Relaxed structures: P63mc CdS(10-10) on R-3m CaGa2As2(11-20)

4 cells of CdS(10-10) on 2 of CaGa2As2(11-20), with [1-210] along [1-10-1]; the film is strained by +4.6% and −2.6% in the plane and −1.4% along its normal. The learned potential PET-MAD placed the film on the substrate, for up to three pairs of terminations. DFT then relaxed up to 6 Å on each side of the interface, with the rest of the substrate held and the rest of the film rigid, and the same atoms of each slab alone.

The strained slab of P63mc CdS(10-10) alone (48 Cd and 48 S atoms), relaxed in r2SCAN+rVV10:
96
Lattice="2.2956 8.2967 0 -13.7736 0 0 0 0 33.6" pbc="T T F"
S -9.802 1.061 7.273
S -2.339 3.135 7.274
S -8.653 5.209 7.271
S -1.193 7.285 7.272
Cd -7.61 0.324 7.969
Cd -0.149 2.397 7.968
Cd -6.462 4.471 7.968
Cd 0.998 6.546 7.969
Cd -3.493 1.219 8.434
Cd -9.806 3.292 8.434
Cd -2.345 5.367 8.434
Cd -8.659 7.44 8.434
S -13.396 0.019 8.541
S -5.936 2.095 8.543
S -12.25 4.167 8.542
S -4.789 6.242 8.542
S -2.773 1.041 10.923
S -9.087 3.115 10.923
S -1.626 5.19 10.923
S -7.939 7.264 10.923
Cd -0.368 0.218 10.979
Cd -6.682 2.292 10.98
Cd 0.779 4.366 10.98
Cd -5.534 6.441 10.98
S -12.779 2.073 12.033
S -5.318 4.147 12.033
S -11.631 6.221 12.033
S -4.17 8.295 12.033
Cd -10.367 1.237 12.063
Cd -2.906 3.311 12.063
Cd -9.219 5.385 12.063
Cd -1.759 7.459 12.063
Cd -7.209 0.201 14.449
Cd 0.252 2.276 14.449
Cd -6.061 4.35 14.449
Cd 1.399 6.424 14.449
S -9.622 1.033 14.48
S -2.162 3.107 14.48
S -8.475 5.181 14.48
S -1.014 7.255 14.48
Cd -3.48 1.237 15.607
S -5.892 2.073 15.577
Cd -9.793 3.311 15.607
S -12.205 4.147 15.577
Cd -2.332 5.385 15.607
S -4.744 6.221 15.577
Cd -8.645 7.459 15.607
S -11.057 8.295 15.577
Cd -0.322 0.201 17.993
S -2.736 1.033 18.024
Cd -6.635 2.276 17.993
S -9.049 3.107 18.024
Cd 0.826 4.35 17.993
S -1.588 5.181 18.024
Cd -5.487 6.424 17.993
S -7.901 7.255 18.024
S -12.779 2.073 19.121
S -5.318 4.147 19.121
S -11.631 6.221 19.121
S -4.17 8.295 19.121
Cd -10.367 1.237 19.151
Cd -2.906 3.311 19.151
Cd -9.219 5.385 19.151
Cd -1.759 7.459 19.151
Cd -7.209 0.201 21.537
Cd 0.252 2.276 21.537
Cd -6.061 4.35 21.537
Cd 1.399 6.424 21.537
S -9.622 1.033 21.568
S -2.162 3.107 21.568
S -8.475 5.181 21.568
S -1.014 7.255 21.568
Cd -3.525 1.253 22.619
Cd -9.838 3.327 22.619
Cd -2.377 5.401 22.619
Cd -8.69 7.475 22.619
S -13.39 0.005 22.682
S -5.929 2.079 22.682
S -12.242 4.153 22.682
S -4.781 6.227 22.682
S -2.783 1.055 25.057
S -9.095 3.13 25.057
S -1.635 5.204 25.057
S -7.948 7.278 25.057
Cd -0.339 0.182 25.166
Cd -6.652 2.256 25.166
Cd 0.809 4.33 25.166
Cd -5.504 6.404 25.166
Cd -10.773 1.36 25.633
Cd -3.313 3.434 25.633
Cd -9.626 5.508 25.633
Cd -2.165 7.582 25.633
S -6.651 0.026 26.328
S -12.964 2.1 26.328
S -5.503 4.175 26.328
S -11.816 6.249 26.328
